Relaxed structures: Ta15Nb

In Ta15Nb, one Ta atom in 45 (site 2 of 7) was replaced by Ti or Mo. All runs used one cell of 48 atoms, in which the atoms and the lattice relaxed.

Ta15Nb (Cmmm), relaxed in r2SCAN:
{"group": "Cmmm", "cell": {"a": 6.641, "b": 9.312, "c": 9.354}, "sites": [["Nb", "2d", 0, 0, 0.5], ["Ta", "2a", 0, 0, 0], ["Ta", "2b", 0, 0.5, 0], ["Ta", "2c", 0, 0.5, 0.5], ["Ta", "4e", 0.25, 0.25, 0], ["Ta", "4f", 0.25, 0.25, 0.5], ["Ta", "8n", 0, 0.2528, 0.2489], ["Ta", "8o", 0.2466, 0, 0.2511]]}

Ta15Nb (Cmmm), relaxed in PBEsol:
{"group": "Cmmm", "cell": {"a": 6.589, "b": 9.255, "c": 9.263}, "sites": [["Nb", "2d", 0, 0, 0.5], ["Ta", "2a", 0, 0, 0], ["Ta", "2b", 0, 0.5, 0], ["Ta", "2c", 0, 0.5, 0.5], ["Ta", "4e", 0.25, 0.25, 0], ["Ta", "4f", 0.25, 0.25, 0.5], ["Ta", "8n", 0, 0.2523, 0.2489], ["Ta", "8o", 0.2473, 0, 0.2512]]}

Ta15Nb (Cmmm), relaxed in r2SCAN+SOC:
{"group": "Cmmm", "cell": {"a": 6.639, "b": 9.306, "c": 9.349}, "sites": [["Nb", "2d", 0, 0, 0.5], ["Ta", "2a", 0, 0, 0], ["Ta", "2b", 0, 0.5, 0], ["Ta", "2c", 0, 0.5, 0.5], ["Ta", "4e", 0.25, 0.25, 0], ["Ta", "4f", 0.25, 0.25, 0.5], ["Ta", "8n", 0, 0.2532, 0.2487], ["Ta", "8o", 0.2461, 0, 0.2513]]}

Ta15Nb (Cmmm), relaxed in HSE06:
{"group": "Cmmm", "cell": {"a": 6.624, "b": 9.354, "c": 9.35}, "sites": [["Nb", "2d", 0, 0, 0.5], ["Ta", "2a", 0, 0, 0], ["Ta", "2b", 0, 0.5, 0], ["Ta", "2c", 0, 0.5, 0.5], ["Ta", "4e", 0.25, 0.25, 0], ["Ta", "4f", 0.25, 0.25, 0.5], ["Ta", "8n", 0, 0.2537, 0.2489], ["Ta", "8o", 0.2452, 0, 0.2518]]}

Ta15Nb (Cmmm), relaxed in HSE12s:
{"group": "Cmmm", "cell": {"a": 6.627, "b": 9.356, "c": 9.349}, "sites": [["Nb", "2d", 0, 0, 0.5], ["Ta", "2a", 0, 0, 0], ["Ta", "2b", 0, 0.5, 0], ["Ta", "2c", 0, 0.5, 0.5], ["Ta", "4e", 0.25, 0.25, 0], ["Ta", "4f", 0.25, 0.25, 0.5], ["Ta", "8n", 0, 0.2536, 0.2489], ["Ta", "8o", 0.2453, 0, 0.2518]]}

Ti substituting for Ta (site 2 of 7) in Ta15Nb (Cmmm), 1 in 45, relaxed in r2SCAN:
{"group": "Cmmm", "cell": {"a": 9.306, "b": 19.918, "c": 9.35}, "sites": [["Nb", "2c", 0, 0.5, 0.5], ["Nb", "4j", 0, 0.1667, 0.5], ["Ta", "2b", 0, 0.5, 0], ["Ta", "2d", 0, 0, 0.5], ["Ta", "4e", 0.25, 0.25, 0], ["Ta", "4f", 0.25, 0.25, 0.5], ["Ta", "4i", 0, 0.1663, 0], ["Ta", "4i", 0, 0.3335, 0], ["Ta", "4j", 0, 0.3333, 0.5], ["Ta", "8n", 0, 0.0849, 0.2512], ["Ta", "8n", 0, 0.2487, 0.2513], ["Ta", "8n", 0, 0.4181, 0.251], ["Ta", "8o", 0.2456, 0, 0.2479], ["Ta", "8p", 0.2496, 0.4167, 0], ["Ta", "8q", 0.25, 0.0832, 0.5], ["Ta", "16r", 0.2468, 0.3334, 0.2488], ["Ti", "2a", 0, 0, 0]]}

Ti substituting for Ta (site 2 of 7) in Ta15Nb (Cmmm), 1 in 45, relaxed in PBEsol:
{"group": "Cmmm", "cell": {"a": 9.249, "b": 19.744, "c": 9.269}, "sites": [["Nb", "2d", 0, 0, 0.5], ["Nb", "4j", 0, 0.3334, 0.5], ["Ta", "2a", 0, 0, 0], ["Ta", "2c", 0, 0.5, 0.5], ["Ta", "4e", 0.25, 0.25, 0], ["Ta", "4f", 0.25, 0.25, 0.5], ["Ta", "4i", 0, 0.1666, 0], ["Ta", "4i", 0, 0.3339, 0], ["Ta", "4j", 0, 0.1667, 0.5], ["Ta", "8n", 0, 0.0823, 0.251], ["Ta", "8n", 0, 0.251, 0.2515], ["Ta", "8n", 0, 0.4156, 0.2511], ["Ta", "8o", 0.2463, 0.5, 0.2475], ["Ta", "8p", 0.2498, 0.0833, 0], ["Ta", "8q", 0.2499, 0.0832, 0.5], ["Ta", "16r", 0.2476, 0.1666, 0.2488], ["Ti", "2b", 0, 0.5, 0]]}

Ti substituting for Ta (site 2 of 7) in Ta15Nb (Cmmm), 1 in 45, relaxed in HSE06:
{"group": "Cmmm", "cell": {"a": 9.341, "b": 19.885, "c": 9.345}, "sites": [["Nb", "2d", 0, 0, 0.5], ["Nb", "4j", 0, 0.3334, 0.5], ["Ta", "2a", 0, 0, 0], ["Ta", "2c", 0, 0.5, 0.5], ["Ta", "4e", 0.25, 0.25, 0], ["Ta", "4f", 0.25, 0.25, 0.5], ["Ta", "4i", 0, 0.1666, 0], ["Ta", "4i", 0, 0.3337, 0], ["Ta", "4j", 0, 0.1668, 0.5], ["Ta", "8n", 0, 0.0813, 0.2519], ["Ta", "8n", 0, 0.252, 0.2521], ["Ta", "8n", 0, 0.4144, 0.2522], ["Ta", "8o", 0.2445, 0.5, 0.2481], ["Ta", "8p", 0.2496, 0.0832, 0], ["Ta", "8q", 0.25, 0.0831, 0.5], ["Ta", "16r", 0.2456, 0.1666, 0.2487], ["Ti", "2b", 0, 0.5, 0]]}

Ti substituting for Ta (site 2 of 7) in Ta15Nb (Cmmm), 1 in 45, relaxed in HSE12s:
{"group": "Cmmm", "cell": {"a": 9.343, "b": 19.918, "c": 9.334}, "sites": [["Nb", "2c", 0, 0.5, 0.5], ["Nb", "4j", 0, 0.1667, 0.5], ["Ta", "2b", 0, 0.5, 0], ["Ta", "2d", 0, 0, 0.5], ["Ta", "4e", 0.25, 0.25, 0], ["Ta", "4f", 0.25, 0.25, 0.5], ["Ta", "4i", 0, 0.1663, 0], ["Ta", "4i", 0, 0.3334, 0], ["Ta", "4j", 0, 0.3332, 0.5], ["Ta", "8n", 0, 0.0856, 0.2524], ["Ta", "8n", 0, 0.248, 0.2522], ["Ta", "8n", 0, 0.4187, 0.252], ["Ta", "8o", 0.2446, 0, 0.2481], ["Ta", "8p", 0.2496, 0.4167, 0], ["Ta", "8q", 0.25, 0.0831, 0.5], ["Ta", "16r", 0.2456, 0.3334, 0.2488], ["Ti", "2a", 0, 0, 0]]}

Mo substituting for Ta (site 2 of 7) in Ta15Nb (Cmmm), 1 in 45, relaxed in r2SCAN:
{"group": "Cmmm", "cell": {"a": 9.301, "b": 19.91, "c": 9.339}, "sites": [["Mo", "2b", 0, 0.5, 0], ["Nb", "2d", 0, 0, 0.5], ["Nb", "4j", 0, 0.3338, 0.5], ["Ta", "2a", 0, 0, 0], ["Ta", "2c", 0, 0.5, 0.5], ["Ta", "4e", 0.25, 0.25, 0], ["Ta", "4f", 0.25, 0.25, 0.5], ["Ta", "4i", 0, 0.1658, 0], ["Ta", "4i", 0, 0.3311, 0], ["Ta", "4j", 0, 0.1661, 0.5], ["Ta", "8n", 0, 0.0827, 0.2498], ["Ta", "8n", 0, 0.2503, 0.251], ["Ta", "8n", 0, 0.4176, 0.2455], ["Ta", "8o", 0.2491, 0, 0.2533], ["Ta", "8p", 0.2439, 0.4189, 0], ["Ta", "8q", 0.248, 0.4159, 0.5], ["Ta", "16r", 0.2483, 0.1663, 0.2481]]}

Mo substituting for Ta (site 2 of 7) in Ta15Nb (Cmmm), 1 in 45, relaxed in PBEsol:
{"group": "Cmmm", "cell": {"a": 9.242, "b": 19.734, "c": 9.265}, "sites": [["Mo", "2a", 0, 0, 0], ["Nb", "2c", 0, 0.5, 0.5], ["Nb", "4j", 0, 0.1664, 0.5], ["Ta", "2b", 0, 0.5, 0], ["Ta", "2d", 0, 0, 0.5], ["Ta", "4e", 0.25, 0.25, 0], ["Ta", "4f", 0.25, 0.25, 0.5], ["Ta", "4i", 0, 0.1686, 0], ["Ta", "4i", 0, 0.3342, 0], ["Ta", "4j", 0, 0.3337, 0.5], ["Ta", "8n", 0, 0.0825, 0.246], ["Ta", "8n", 0, 0.2498, 0.2508], ["Ta", "8n", 0, 0.4174, 0.25], ["Ta", "8o", 0.2497, 0.5, 0.2523], ["Ta", "8p", 0.2447, 0.0814, 0], ["Ta", "8q", 0.2483, 0.0839, 0.5], ["Ta", "16r", 0.2486, 0.3335, 0.2485]]}

Mo substituting for Ta (site 2 of 7) in Ta15Nb (Cmmm), 1 in 45, relaxed in r2SCAN+SOC:
{"group": "Cmmm", "cell": {"a": 9.3, "b": 19.881, "c": 9.339}, "sites": [["Mo", "2a", 0, 0, 0], ["Nb", "2c", 0, 0.5, 0.5], ["Nb", "4j", 0, 0.1662, 0.5], ["Ta", "2b", 0, 0.5, 0], ["Ta", "2d", 0, 0, 0.5], ["Ta", "4e", 0.25, 0.25, 0], ["Ta", "4f", 0.25, 0.25, 0.5], ["Ta", "4i", 0, 0.1692, 0], ["Ta", "4i", 0, 0.3344, 0], ["Ta", "4j", 0, 0.3341, 0.5], ["Ta", "8n", 0, 0.0824, 0.2454], ["Ta", "8n", 0, 0.2498, 0.2515], ["Ta", "8n", 0, 0.4174, 0.2498], ["Ta", "8o", 0.2491, 0.5, 0.2539], ["Ta", "8p", 0.2434, 0.0809, 0], ["Ta", "8q", 0.2477, 0.0844, 0.5], ["Ta", "16r", 0.2482, 0.3337, 0.2477]]}

Mo substituting for Ta (site 2 of 7) in Ta15Nb (Cmmm), 1 in 45, relaxed in HSE06:
{"group": "Cmmm", "cell": {"a": 9.337, "b": 19.862, "c": 9.34}, "sites": [["Mo", "2b", 0, 0.5, 0], ["Nb", "2d", 0, 0, 0.5], ["Nb", "4j", 0, 0.3339, 0.5], ["Ta", "2a", 0, 0, 0], ["Ta", "2c", 0, 0.5, 0.5], ["Ta", "4e", 0.25, 0.25, 0], ["Ta", "4f", 0.25, 0.25, 0.5], ["Ta", "4i", 0, 0.1658, 0], ["Ta", "4i", 0, 0.3303, 0], ["Ta", "4j", 0, 0.1656, 0.5], ["Ta", "8n", 0, 0.0824, 0.2501], ["Ta", "8n", 0, 0.2502, 0.252], ["Ta", "8n", 0, 0.4176, 0.2449], ["Ta", "8o", 0.249, 0, 0.2549], ["Ta", "8p", 0.2421, 0.4195, 0], ["Ta", "8q", 0.2472, 0.4153, 0.5], ["Ta", "16r", 0.2481, 0.1662, 0.2478]]}

Mo substituting for Ta (site 2 of 7) in Ta15Nb (Cmmm), 1 in 45, relaxed in HSE12s:
{"group": "Cmmm", "cell": {"a": 9.341, "b": 19.861, "c": 9.341}, "sites": [["Mo", "2a", 0, 0, 0], ["Nb", "2c", 0, 0.5, 0.5], ["Nb", "4j", 0, 0.1661, 0.5], ["Ta", "2b", 0, 0.5, 0], ["Ta", "2d", 0, 0, 0.5], ["Ta", "4e", 0.25, 0.25, 0], ["Ta", "4f", 0.25, 0.25, 0.5], ["Ta", "4i", 0, 0.1698, 0], ["Ta", "4i", 0, 0.3343, 0], ["Ta", "4j", 0, 0.3344, 0.5], ["Ta", "8n", 0, 0.0823, 0.2446], ["Ta", "8n", 0, 0.2499, 0.2521], ["Ta", "8n", 0, 0.4176, 0.2502], ["Ta", "8o", 0.249, 0.5, 0.2551], ["Ta", "8p", 0.2418, 0.0803, 0], ["Ta", "8q", 0.2473, 0.0847, 0.5], ["Ta", "16r", 0.2483, 0.3338, 0.2477]]}
